Relaxed structures from a DFT study of interstitial H at the perfect basal screw dislocation in AlN (P63mc)

They can include metastable forms and reference structures, such as a clean host or a free molecule. Learned potentials proposed many of the starting structures, and made any amorphous part.

The defect in the perfect supercell (Al288HN288, charge +1), relaxed in r2SCAN:
577
Lattice="16.144 -14.9349 0 16.144 14.9349 0 0 0 12.4276" pbc="T T T"
N 17.929 -13.015 0
Al 14.354 -12.46 0
N 14.356 -10.561 0
N 19.732 -10.544 0
Al 12.562 -9.973 0
Al 17.936 -9.958 0
N 12.561 -8.074 0
N 17.938 -8.062 0
N 23.317 -8.063 0
Al 8.984 -7.492 0
Al 14.353 -7.478 0
Al 19.732 -7.473 0
N 8.979 -5.591 0
N 14.353 -5.58 0
N 19.732 -5.574 0
N 25.112 -5.579 0
Al 7.194 -5.009 0
Al 12.561 -4.994 0
Al 17.938 -4.986 0
Al 23.318 -4.988 0
N 7.169 -3.108 0
N 12.555 -3.094 0
N 17.938 -3.086 0
N 23.32 -3.088 0
N 28.702 -3.098 0
Al 8.97 -2.51 0
Al 14.35 -2.503 0
Al 19.732 -2.498 0
Al 25.113 -2.502 0
H 3.587 -1.385 0.002
N 8.959 -0.611 0
N 14.347 -0.602 0
N 19.731 -0.597 0
N 25.115 -0.602 0
N 30.499 -0.61 0
N 3.588 -0.377 0
Al 1.737 0.046 0
Al 7.171 -0.014 0
Al 12.553 -0.018 0
Al 17.937 -0.011 0
Al 23.321 -0.012 0
Al 28.703 -0.017 0
N 7.168 1.885 0
N 12.55 1.882 0
N 17.938 1.892 0
N 23.322 1.891 0
N 28.707 1.881 0
Al 3.588 2.503 0
Al 8.966 2.475 0
Al 14.344 2.469 0
Al 19.731 2.478 0
Al 25.12 2.469 0
N 8.964 4.373 0
N 14.342 4.368 0
N 19.731 4.388 0
N 25.12 4.369 0
Al 23.33 4.95 0
Al 7.176 4.976 0
Al 12.548 4.958 0
Al 17.937 4.968 0
N 23.332 6.849 0
N 12.549 6.859 0
N 17.943 6.894 0
Al 14.34 7.442 0
Al 8.966 7.457 0
Al 19.731 7.469 0
N 14.347 9.345 0
N 19.731 9.492 0
Al 17.812 9.848 0
Al 12.549 9.937 0
Al 19.731 11.586 -0.001
N 17.905 11.763 0
Al 14.349 12.425 0
N 0.903 -0.614 1.546
N 17.038 4.381 1.549
N 20.627 6.894 1.547
N 15.253 -13.054 1.554
Al 17.037 -12.439 1.56
N 11.667 -10.564 1.553
N 17.042 -10.548 1.556
Al 15.248 -9.964 1.554
Al 20.629 -9.958 1.556
N 9.873 -8.078 1.555
N 15.249 -8.067 1.553
N 20.628 -8.062 1.554
Al 11.667 -7.486 1.554
Al 17.042 -7.474 1.554
Al 22.421 -7.474 1.554
N 6.315 -5.617 1.561
N 11.665 -5.585 1.554
N 17.042 -5.576 1.553
N 22.422 -5.576 1.553
Al 9.875 -4.999 1.554
Al 15.249 -4.989 1.553
Al 20.628 -4.986 1.553
Al 26.007 -4.992 1.553
N 4.501 -3.172 1.581
N 9.864 -3.099 1.553
N 15.247 -3.09 1.553
N 20.629 -3.086 1.553
N 26.011 -3.092 1.553
Al 6.28 -2.514 1.551
Al 11.66 -2.506 1.553
Al 17.041 -2.499 1.553
Al 22.422 -2.5 1.553
Al 27.803 -2.506 1.553
N 6.268 -0.614 1.554
N 11.654 -0.607 1.553
N 17.04 -0.598 1.553
N 22.423 -0.598 1.553
N 27.808 -0.607 1.553
Al 4.513 0.046 1.603
Al 9.863 -0.018 1.552
Al 15.245 -0.015 1.553
Al 20.629 -0.011 1.553
Al 26.013 -0.017 1.553
Al 31.388 -0.018 1.556
N 4.488 1.92 1.562
N 9.859 1.881 1.553
N 15.245 1.887 1.553
N 20.629 1.892 1.552
N 26.016 1.882 1.553
Al 6.286 2.496 1.555
Al 11.654 2.471 1.553
Al 17.038 2.475 1.552
Al 22.424 2.475 1.554
Al 27.809 2.471 1.553
N 6.28 4.387 1.553
N 11.653 4.371 1.554
N 22.421 4.382 1.554
Al 9.861 4.963 1.554
Al 15.235 4.951 1.554
Al 20.629 4.968 1.551
Al 26.018 4.956 1.554
N 9.86 6.863 1.553
N 15.235 6.851 1.554
Al 11.653 7.449 1.554
Al 17.022 7.421 1.571
Al 22.449 7.421 1.557
N 11.656 9.35 1.554
N 17.014 9.318 1.579
Al 15.222 9.933 1.564
N 15.25 11.833 1.554
Al 17.041 12.421 1.555
Al 20.692 9.847 1.659
N 17.941 -13.05 3.104
Al 14.353 -12.461 3.108
N 14.356 -10.562 3.107
N 19.73 -10.548 3.11
Al 12.562 -9.974 3.107
Al 17.937 -9.957 3.11
N 12.562 -8.074 3.107
N 17.938 -8.062 3.108
N 23.316 -8.066 3.108
Al 8.981 -7.493 3.11
Al 14.354 -7.479 3.108
Al 19.732 -7.473 3.108
N 8.981 -5.591 3.11
N 14.353 -5.58 3.107
N 19.732 -5.574 3.107
N 25.111 -5.58 3.107
Al 7.199 -5.003 3.119
Al 12.561 -4.994 3.107
Al 17.939 -4.987 3.107
Al 23.318 -4.988 3.107
N 7.174 -3.103 3.105
N 12.555 -3.094 3.107
N 17.938 -3.087 3.106
N 23.32 -3.089 3.106
N 28.701 -3.097 3.107
Al 3.585 -2.514 3.106
Al 8.972 -2.509 3.107
Al 14.35 -2.503 3.106
Al 19.731 -2.499 3.106
Al 25.113 -2.503 3.107
N 3.592 -0.615 3.099
N 8.965 -0.61 3.106
N 14.347 -0.603 3.106
N 19.731 -0.598 3.106
N 25.116 -0.603 3.107
N 30.499 -0.61 3.107
Al 1.796 -0.013 3.105
Al 7.178 -0.018 3.11
Al 12.553 -0.018 3.106
Al 17.937 -0.012 3.106
Al 23.322 -0.014 3.106
Al 28.703 -0.018 3.107
N 7.171 1.881 3.105
N 12.551 1.882 3.106
N 17.937 1.891 3.105
N 23.322 1.887 3.105
N 28.706 1.881 3.107
Al 3.584 2.496 3.115
Al 8.967 2.474 3.107
Al 14.345 2.469 3.108
Al 19.733 2.474 3.105
Al 25.119 2.469 3.107
N 8.964 4.372 3.107
N 14.344 4.369 3.108
N 19.733 4.381 3.103
N 25.12 4.369 3.107
Al 17.933 4.949 3.111
Al 7.174 4.972 3.109
Al 12.549 4.958 3.107
Al 23.328 4.951 3.112
N 17.932 6.848 3.114
N 12.548 6.858 3.108
N 23.328 6.85 3.113
Al 14.339 7.442 3.11
Al 19.723 7.42 3.127
Al 8.966 7.455 3.107
N 14.339 9.344 3.113
N 19.72 9.317 3.138
Al 12.547 9.938 3.11
Al 17.928 9.925 3.118
N 17.941 11.826 3.102
Al 14.348 12.426 3.109
N 15.252 -13.054 4.66
Al 17.042 -12.459 4.661
N 11.666 -10.565 4.66
N 17.044 -10.56 4.66
Al 15.25 -9.97 4.661
Al 20.629 -9.961 4.663
N 9.873 -8.078 4.662
N 15.251 -8.071 4.66
N 20.628 -8.064 4.661
Al 11.667 -7.486 4.661
Al 17.042 -7.475 4.661
Al 22.421 -7.475 4.661
N 6.279 -5.592 4.66
N 11.665 -5.586 4.661
N 17.042 -5.577 4.661
N 22.421 -5.576 4.66
Al 9.876 -4.998 4.663
Al 15.249 -4.989 4.66
Al 20.628 -4.986 4.66
Al 26.005 -4.993 4.661
N 4.483 -3.104 4.658
N 9.865 -3.099 4.66
N 15.247 -3.09 4.66
N 20.628 -3.086 4.66
N 26.01 -3.093 4.66
Al 6.279 -2.511 4.661
Al 11.66 -2.506 4.66
Al 17.041 -2.5 4.66
Al 22.422 -2.5 4.66
Al 27.803 -2.506 4.661
N 0.903 -0.612 4.656
N 6.276 -0.611 4.659
N 11.656 -0.607 4.66
N 17.039 -0.6 4.659
N 22.424 -0.6 4.66
N 27.808 -0.607 4.66
Al 4.484 -0.018 4.665
Al 9.864 -0.018 4.661
Al 15.244 -0.017 4.66
Al 20.629 -0.014 4.659
Al 26.013 -0.017 4.66
Al 31.394 -0.018 4.66
N 4.481 1.881 4.659
N 9.86 1.881 4.66
N 15.243 1.883 4.66
N 20.629 1.888 4.659
N 26.015 1.882 4.66
Al 6.276 2.476 4.66
Al 11.655 2.471 4.66
Al 17.036 2.468 4.661
Al 22.426 2.468 4.661
Al 27.809 2.47 4.66
N 6.275 4.375 4.66
N 11.653 4.37 4.661
N 17.036 4.368 4.662
N 22.426 4.368 4.662
Al 20.633 4.948 4.664
Al 9.861 4.962 4.661
Al 15.24 4.955 4.661
Al 26.017 4.957 4.661
N 20.635 6.848 4.665
N 9.86 6.862 4.66
N 15.241 6.856 4.661
Al 11.652 7.449 4.661
Al 17.032 7.44 4.666
Al 22.429 7.439 4.663
N 11.654 9.349 4.662
N 17.034 9.341 4.664
Al 15.239 9.934 4.663
Al 20.631 9.931 4.678
N 15.249 11.834 4.66
Al 17.04 12.423 4.66
N 17.939 -13.054 6.214
Al 14.354 -12.462 6.214
N 14.356 -10.563 6.214
N 19.732 -10.56 6.214
Al 12.562 -9.974 6.214
Al 17.939 -9.966 6.214
N 12.563 -8.075 6.214
N 17.939 -8.068 6.214
N 23.315 -8.07 6.214
Al 8.977 -7.49 6.214
Al 14.355 -7.481 6.214
Al 19.731 -7.473 6.214
N 8.973 -5.589 6.214
N 14.354 -5.582 6.214
N 19.732 -5.575 6.214
N 25.109 -5.581 6.214
Al 7.182 -5.002 6.214
Al 12.562 -4.994 6.214
Al 17.938 -4.986 6.214
Al 23.317 -4.988 6.214
N 7.174 -3.102 6.214
N 12.556 -3.095 6.214
N 17.938 -3.086 6.214
N 23.319 -3.089 6.214
N 28.702 -3.097 6.214
Al 3.586 -2.511 6.214
Al 8.97 -2.509 6.214
Al 14.35 -2.504 6.214
Al 19.732 -2.499 6.214
Al 25.113 -2.504 6.214
N 3.587 -0.613 6.214
N 8.965 -0.61 6.214
N 14.347 -0.604 6.214
N 19.732 -0.599 6.214
N 25.116 -0.604 6.214
N 30.5 -0.61 6.214
Al 1.793 -0.018 6.214
Al 7.174 -0.018 6.214
Al 12.553 -0.018 6.214
Al 17.936 -0.016 6.214
Al 23.322 -0.017 6.214
Al 28.704 -0.018 6.214
N 7.17 1.881 6.214
N 12.551 1.882 6.214
N 17.936 1.884 6.214
N 23.323 1.883 6.214
N 28.706 1.881 6.214
Al 3.587 2.477 6.214
Al 8.965 2.473 6.214
Al 14.345 2.469 6.214
Al 19.73 2.467 6.214
Al 25.118 2.469 6.214
N 8.964 4.372 6.214
N 14.344 4.369 6.214
N 19.729 4.367 6.214
N 25.119 4.369 6.214
Al 7.172 4.966 6.214
Al 12.55 4.958 6.214
Al 17.935 4.952 6.214
Al 23.326 4.954 6.214
N 12.55 6.859 6.214
N 17.937 6.854 6.214
N 23.326 6.856 6.214
Al 14.341 7.445 6.214
Al 19.731 7.436 6.214
Al 8.964 7.454 6.214
N 14.344 9.345 6.214
N 19.727 9.338 6.214
Al 12.55 9.938 6.214
Al 17.932 9.931 6.214
N 17.939 11.832 6.214
Al 14.35 12.426 6.214
Al 20.631 9.931 7.75
N 15.252 -13.054 7.767
Al 17.042 -12.459 7.766
N 11.666 -10.565 7.767
N 17.044 -10.56 7.767
Al 15.25 -9.97 7.767
Al 20.629 -9.961 7.764
N 9.873 -8.078 7.765
N 15.251 -8.071 7.767
N 20.628 -8.065 7.766
Al 11.667 -7.486 7.766
Al 17.042 -7.475 7.766
Al 22.421 -7.475 7.766
N 6.279 -5.592 7.767
N 11.666 -5.586 7.766
N 17.042 -5.577 7.767
N 22.421 -5.576 7.767
Al 9.876 -4.998 7.764
Al 15.249 -4.989 7.767
Al 20.628 -4.986 7.767
Al 26.005 -4.993 7.766
N 4.483 -3.104 7.769
N 9.865 -3.099 7.767
N 15.247 -3.09 7.767
N 20.628 -3.086 7.767
N 26.01 -3.093 7.767
Al 6.279 -2.511 7.766
Al 11.66 -2.506 7.767
Al 17.041 -2.5 7.768
Al 22.422 -2.5 7.767
Al 27.803 -2.506 7.766
N 0.903 -0.612 7.771
N 6.276 -0.611 7.768
N 11.656 -0.607 7.767
N 17.039 -0.6 7.768
N 22.424 -0.6 7.768
N 27.808 -0.607 7.767
Al 4.484 -0.018 7.762
Al 9.864 -0.018 7.766
Al 15.244 -0.017 7.767
Al 20.629 -0.014 7.768
Al 26.013 -0.017 7.767
Al 31.394 -0.018 7.767
N 4.481 1.881 7.768
N 9.86 1.881 7.767
N 15.243 1.883 7.767
N 20.629 1.888 7.769
N 26.015 1.882 7.767
Al 6.276 2.476 7.767
Al 11.655 2.471 7.767
Al 17.036 2.468 7.766
Al 22.426 2.468 7.766
Al 27.809 2.47 7.767
N 6.275 4.375 7.768
N 11.653 4.37 7.767
N 17.036 4.368 7.766
N 22.426 4.368 7.765
Al 20.633 4.948 7.763
Al 9.861 4.962 7.766
Al 15.24 4.955 7.766
Al 26.017 4.957 7.766
N 20.635 6.848 7.762
N 9.86 6.862 7.767
N 15.241 6.856 7.766
Al 11.652 7.449 7.766
Al 17.032 7.44 7.761
Al 22.429 7.439 7.764
N 11.654 9.349 7.766
N 17.034 9.341 7.763
Al 15.239 9.934 7.764
N 15.249 11.834 7.768
Al 17.04 12.423 7.767
N 17.941 -13.05 9.323
Al 14.353 -12.461 9.319
N 14.356 -10.562 9.32
N 19.73 -10.548 9.318
Al 12.562 -9.974 9.32
Al 17.937 -9.957 9.317
N 12.562 -8.074 9.32
N 17.938 -8.062 9.319
N 23.316 -8.066 9.319
Al 8.981 -7.493 9.317
Al 14.354 -7.479 9.319
Al 19.732 -7.473 9.319
N 8.981 -5.591 9.317
N 14.353 -5.58 9.32
N 19.732 -5.574 9.32
N 25.111 -5.58 9.32
Al 7.199 -5.003 9.308
Al 12.561 -4.994 9.32
Al 17.939 -4.987 9.32
Al 23.318 -4.988 9.32
N 7.174 -3.103 9.323
N 12.555 -3.094 9.321
N 17.938 -3.087 9.321
N 23.32 -3.089 9.321
N 28.701 -3.097 9.32
Al 3.585 -2.514 9.321
Al 8.972 -2.509 9.32
Al 14.35 -2.503 9.321
Al 19.731 -2.499 9.321
Al 25.113 -2.503 9.32
N 3.592 -0.615 9.328
N 8.965 -0.61 9.321
N 14.347 -0.603 9.321
N 19.731 -0.598 9.321
N 25.116 -0.603 9.32
N 30.499 -0.61 9.32
Al 1.796 -0.013 9.322
Al 7.178 -0.018 9.317
Al 12.553 -0.018 9.321
Al 17.937 -0.012 9.321
Al 23.322 -0.014 9.321
Al 28.702 -0.018 9.32
N 7.171 1.881 9.322
N 12.551 1.882 9.321
N 17.937 1.891 9.322
N 23.322 1.887 9.322
N 28.706 1.881 9.32
Al 3.585 2.496 9.312
Al 8.967 2.474 9.32
Al 14.345 2.469 9.32
Al 19.733 2.474 9.322
Al 25.119 2.469 9.32
N 8.964 4.372 9.32
N 14.344 4.369 9.319
N 19.733 4.381 9.324
N 25.12 4.369 9.32
Al 17.933 4.949 9.316
Al 7.174 4.972 9.318
Al 12.549 4.958 9.32
Al 23.328 4.951 9.315
N 17.932 6.848 9.314
N 12.548 6.858 9.32
N 23.328 6.85 9.314
Al 14.339 7.442 9.317
Al 19.723 7.42 9.3
Al 8.966 7.455 9.32
N 14.339 9.344 9.314
N 19.72 9.317 9.289
Al 12.547 9.938 9.318
Al 17.928 9.925 9.309
N 17.941 11.826 9.325
Al 14.348 12.426 9.319
N 4.501 -3.172 10.846
Al 4.513 0.045 10.825
N 17.014 9.318 10.848
Al 20.692 9.847 10.768
N 15.253 -13.054 10.873
Al 17.037 -12.439 10.867
N 11.667 -10.564 10.874
N 17.042 -10.548 10.871
Al 15.248 -9.964 10.873
Al 20.629 -9.958 10.872
N 9.873 -8.078 10.873
N 15.249 -8.067 10.874
N 20.628 -8.062 10.873
Al 11.667 -7.486 10.873
Al 17.042 -7.474 10.874
Al 22.421 -7.474 10.873
N 6.315 -5.617 10.866
N 11.665 -5.585 10.874
N 17.042 -5.576 10.874
N 22.422 -5.576 10.874
Al 9.875 -4.999 10.873
Al 15.249 -4.989 10.874
Al 20.628 -4.986 10.874
Al 26.007 -4.992 10.874
N 9.864 -3.099 10.874
N 15.247 -3.09 10.874
N 20.629 -3.086 10.874
N 26.011 -3.092 10.874
Al 6.28 -2.514 10.876
Al 11.66 -2.506 10.874
Al 17.041 -2.499 10.874
Al 22.422 -2.5 10.874
Al 27.803 -2.506 10.874
N 0.903 -0.614 10.882
N 6.268 -0.614 10.874
N 11.654 -0.607 10.874
N 17.04 -0.598 10.874
N 22.423 -0.598 10.874
N 27.808 -0.607 10.874
Al 9.863 -0.018 10.875
Al 15.245 -0.015 10.874
Al 20.629 -0.011 10.875
Al 26.013 -0.017 10.874
Al 31.388 -0.018 10.872
N 4.488 1.92 10.866
N 9.859 1.881 10.874
N 15.245 1.887 10.874
N 20.629 1.892 10.876
N 26.016 1.882 10.874
Al 6.286 2.496 10.872
Al 11.654 2.471 10.874
Al 17.038 2.475 10.876
Al 22.424 2.475 10.873
Al 27.809 2.471 10.874
N 6.28 4.387 10.874
N 11.653 4.371 10.874
N 17.038 4.381 10.878
N 22.421 4.381 10.873
Al 9.861 4.963 10.873
Al 15.235 4.951 10.874
Al 20.629 4.968 10.876
Al 26.018 4.956 10.873
N 9.86 6.863 10.874
N 15.235 6.851 10.873
N 20.627 6.894 10.88
Al 11.653 7.449 10.873
Al 17.022 7.421 10.856
Al 22.449 7.421 10.87
N 11.656 9.35 10.873
Al 15.222 9.933 10.863
N 15.25 11.833 10.873
Al 17.041 12.421 10.872
